Relaxed point defects in Ag2MgGeSe4 (I-4)

Each is one defect in a periodic cell, named by the atoms that it adds and removes. Nearby atoms may have rearranged, and its site needn't be the most stable one. Unless it was free, the lattice is the bulk crystal's, which may come from another functional.

One interstitial Pd atom (Ag12Ge6Mg6PdSe24, charge +2), relaxed in r2SCAN+rVV10:
49
Lattice="2.9984 -8.9953 -5.6554 2.9984 8.9953 -5.6554 8.9953 -2.9984 5.6554" pbc="T T T"
Ag 5.956 -2.909 -8.538
Ge 8.899 -0.01 -8.425
Se 4.464 1.311 -7.227
Se 7.533 -1.375 -7.081
Se 4.461 -4.437 -6.955
Ag 3.151 2.964 -5.763
Mg 5.913 5.913 -5.762
Ag 8.974 -2.978 -5.623
Mg 5.943 -0.007 -5.618
Ag 8.916 2.904 -5.612
Mg 5.96 -5.787 -5.377
Se 4.629 -7.706 -4.316
Se 13.22 -4.446 -4.255
Se 10.615 -1.551 -4.186
Se 4.597 4.446 -4.192
Se 7.295 1.551 -4.1
Se 7.481 -4.339 -3.96
Se 4.684 -1.581 -4.043
Ag 8.804 5.597 -3.201
Ag 3.047 -6.048 -2.957
Ge 11.951 -2.987 -2.861
Ge 12.015 2.912 -2.877
Ge 5.963 3.059 -2.86
Ag 9.172 -6.141 -2.785
Ge 6.026 -2.99 -2.678
Ag 8.95 -0.056 -2.728
Ag 3.118 -0.038 -2.576
Se 10.6 -10.315 -1.759
Se 7.367 -7.644 -1.512
Se 4.58 -4.426 -1.473
Se 10.532 -4.271 -1.464
Se 1.332 -1.659 -1.496
Se 10.637 1.577 -1.502
Se 7.366 4.357 -1.451
Se 4.422 1.97 -1.431
Se 7.351 -1.547 -1.193
Ag 5.244 -0.129 -0.446
Mg 8.985 -9.035 -0.079
Mg 8.982 2.899 -0.129
Ag 11.819 5.945 -0.092
Ag 11.939 -5.781 0.088
Mg 9.122 -2.855 0.181
Se 7.728 -4.688 1.335
Se 10.379 -7.433 1.39
Se 4.213 -1.514 1.503
Pd 6.882 -1.129 1.481
Se 7.766 1.21 1.485
Se 10.645 -1.357 1.586
Ge 9.327 0.083 2.929

One interstitial Pd atom (Ag12Ge6Mg6PdSe24, charge +4), loosely relaxed in r2SCAN+rVV10:
49
Lattice="2.9984 -8.9953 -5.6554 2.9984 8.9953 -5.6554 8.9953 -2.9984 5.6554" pbc="T T T"
Ag 5.978 0.064 -10.948
Ag 6.537 -2.347 -9.275
Se 4.482 -4.595 -7.472
Se 7.69 -1.214 -7.283
Se 4.404 1.324 -7.177
Mg 6.11 -5.852 -5.808
Ag 3.106 -3.135 -5.786
Mg 6.02 -0.033 -5.671
Ag 8.894 -2.825 -5.642
Mg 12.001 0.097 -5.509
Se 4.582 4.38 -4.524
Se 13.097 -4.458 -4.356
Se 4.79 -7.448 -4.253
Se 7.462 -4.412 -4.2
Se 4.661 -1.705 -4.248
Se 7.369 1.615 -4.195
Se 10.58 -1.536 -4.117
Ge 5.886 3.035 -2.986
Ge 6.17 -8.819 -2.857
Ag 9.188 -6.042 -2.925
Ge 6.036 -3.061 -2.867
Ag 3.053 -6.053 -2.84
Ge 11.89 -3.009 -2.793
Ag 3.105 -0.228 -2.737
Ag 8.903 -0.013 -2.735
Ge 12.072 3.018 -2.672
Se 7.135 4.577 -1.69
Se 4.6 1.644 -1.578
Se 7.567 -7.503 -1.474
Se 4.631 -4.402 -1.498
Se 10.603 -4.415 -1.422
Se 7.37 -1.702 -1.449
Se 10.528 -10.436 -1.288
Se 1.355 -1.543 -1.275
Se 10.549 1.611 -1.303
Mg 8.677 3.117 -0.399
Mg 3.18 -2.874 -0.054
Ag 6.166 0.195 -0.086
Ag 6.025 -6.011 -0.017
Mg 8.881 -3.164 0.002
Ag 11.881 -0.387 0.119
Pd 10.565 1.792 1.293
Se 4.543 -1.221 1.424
Se 7.898 1.322 1.472
Se 10.434 -7.337 1.597
Se 7.599 -4.708 1.614
Se 10.305 -1.718 1.608
Ag 6.018 -2.945 2.782
Ge 9 -0.257 2.959

One interstitial Pd atom (Ag12Ge6Mg6PdSe24), relaxed in r2SCAN+rVV10:
49
Lattice="2.9984 -8.9953 -5.6554 2.9984 8.9953 -5.6554 8.9953 -2.9984 5.6554" pbc="T T T"
Ag 5.96 0.01 -11.179
Ag 6.081 -2.995 -8.362
Ge 9.018 0 -8.428
Ag 5.956 2.981 -8.411
Se 4.416 -4.6 -7.044
Se 7.689 -1.362 -7.016
Se 4.36 1.347 -7.048
Mg 5.98 -6.093 -5.67
Mg 6.019 0.005 -5.655
Ag 8.986 2.947 -5.681
Ag 9.134 -3.15 -5.617
Mg 11.963 0.028 -5.604
Mg 6.006 5.99 -5.627
Se 7.289 -4.413 -4.229
Se 4.687 -1.625 -4.215
Se 7.353 1.592 -4.167
Se 4.65 4.413 -4.161
Se 4.638 -7.598 -4.096
Se 13.358 -4.428 -4.069
Se 10.63 -1.589 -4.137
Ag 9.041 -6.015 -3.053
Ag 2.766 -0.331 -3.019
Ge 5.999 -3.002 -2.787
Ge 11.978 -2.999 -2.78
Ag 8.928 -0.05 -2.77
Ge 6 2.999 -2.82
Ge 11.95 2.968 -2.783
Se 4.339 1.486 -1.659
Se 7.647 4.544 -1.671
Se 7.47 -7.605 -1.504
Se 10.515 -4.357 -1.493
Se 10.525 1.635 -1.451
Se 10.658 -10.271 -1.36
Se 4.58 -4.357 -1.447
Se 1.301 -1.689 -1.355
Se 7.321 -1.622 -1.373
Pd 6.01 3.013 -0.439
Ag 11.916 -5.944 0.03
Mg 8.989 -2.972 0.016
Ag 11.968 0.059 0.032
Ag 5.869 0.174 0.02
Mg 8.998 3.12 -0.027
Se 7.653 -4.63 1.44
Se 7.757 1.373 1.394
Se 10.339 -7.396 1.524
Se 4.345 -1.381 1.476
Se 10.363 -1.404 1.505
Ag 6.307 -2.716 2.611
Ge 9.057 0.031 2.889

One interstitial Pd atom (Ag12Ge6Mg6PdSe24, charge +1, atomic moments summing to 0.8 μB), loosely relaxed in r2SCAN+rVV10:
49
Lattice="2.9984 -8.9953 -5.6554 2.9984 8.9953 -5.6554 8.9953 -2.9984 5.6554" pbc="T T T"
Ag 5.974 0.005 -11.203
Ag 5.938 2.972 -8.387
Ag 6.068 -2.988 -8.335
Se 4.39 -4.589 -7.042
Se 7.709 -1.359 -7.018
Se 4.34 1.339 -7.032
Ag 9.116 -3.191 -5.672
Mg 6.02 0.003 -5.654
Ag 9.003 2.925 -5.68
Mg 5.934 -6.076 -5.644
Mg 11.958 0.028 -5.599
Ag 2.978 3.076 -5.613
Mg 6.015 5.993 -5.632
Se 7.288 -4.387 -4.223
Se 4.687 -1.632 -4.205
Se 10.615 -1.625 -4.164
Se 7.365 1.582 -4.154
Se 4.619 -7.6 -4.081
Se 13.382 -4.417 -4.06
Se 4.647 4.433 -4.142
Ag 9.033 -5.993 -3.111
Ag 2.775 -0.316 -3.016
Ge 6.035 -8.987 -2.783
Ge 5.984 -2.985 -2.75
Ge 11.973 -3.004 -2.779
Ag 8.963 -0.067 -2.783
Ge 6.004 3.002 -2.845
Ge 11.955 2.961 -2.791
Se 4.33 1.513 -1.66
Se 7.661 4.518 -1.661
Se 7.488 -7.594 -1.524
Se 10.5 -4.367 -1.505
Se 10.531 1.621 -1.463
Se 10.639 -10.292 -1.359
Se 4.591 -4.375 -1.436
Se 1.308 -1.696 -1.366
Se 7.337 -1.606 -1.368
Pd 6 3.026 -0.423
Ag 11.895 -5.929 0.038
Mg 8.991 -2.984 0.033
Ag 5.894 0.224 -0.043
Mg 9.049 3.099 0.003
Se 7.646 -4.637 1.449
Se 4.368 -1.349 1.444
Se 7.744 1.368 1.413
Se 10.345 -7.408 1.529
Se 10.361 -1.392 1.511
Ag 6.277 -2.723 2.6
Ge 9.049 0.008 2.914

One interstitial Pd atom (Ag12Ge6Mg6PdSe24, charge +3, atomic moments summing to 0.8 μB), relaxed in r2SCAN+rVV10:
49
Lattice="2.9984 -8.9953 -5.6554 2.9984 8.9953 -5.6554 8.9953 -2.9984 5.6554" pbc="T T T"
Ag 6.052 -0.03 -11.106
Ag 6.515 -2.391 -9.146
Se 4.464 -4.609 -7.476
Se 7.716 -1.198 -7.222
Se 4.422 1.339 -7.126
Mg 6.054 -5.894 -5.786
Ag 3.073 -3.153 -5.794
Ag 9.014 2.952 -5.659
Ag 8.915 -2.818 -5.564
Mg 6.038 -0.021 -5.646
Mg 11.985 0.08 -5.571
Se 4.592 4.385 -4.478
Se 13.154 -4.396 -4.291
Se 4.676 -1.728 -4.289
Se 4.731 -7.479 -4.242
Se 7.433 -4.441 -4.216
Se 10.599 -1.503 -4.088
Se 7.368 1.615 -4.148
Ag 9.214 -6.049 -2.963
Ge 6.155 -8.818 -2.872
Ge 6.024 -3.083 -2.879
Ge 5.894 3.038 -2.938
Ag 3.033 -6.023 -2.818
Ge 11.92 -2.971 -2.762
Ag 3.135 -0.19 -2.84
Ag 8.933 0.017 -2.671
Ge 12.079 3.019 -2.723
Se 4.568 1.646 -1.572
Se 7.137 4.582 -1.638
Se 7.561 -7.5 -1.504
Se 4.641 -4.398 -1.474
Se 7.37 -1.721 -1.475
Se 10.604 -4.404 -1.439
Se 1.436 -1.58 -1.37
Se 10.554 -10.427 -1.307
Se 10.543 1.683 -1.293
Mg 8.724 3.222 -0.299
Ag 6.109 0.135 -0.116
Mg 8.869 -3.178 -0.014
Mg 3.173 -2.901 -0.035
Ag 11.863 -0.343 0.095
Pd 10.579 1.804 1.3
Se 4.516 -1.247 1.429
Se 7.876 1.314 1.395
Se 10.406 -7.371 1.548
Se 7.587 -4.699 1.604
Se 10.279 -1.699 1.564
Ag 6.012 -2.953 2.813
Ge 8.974 -0.237 2.909
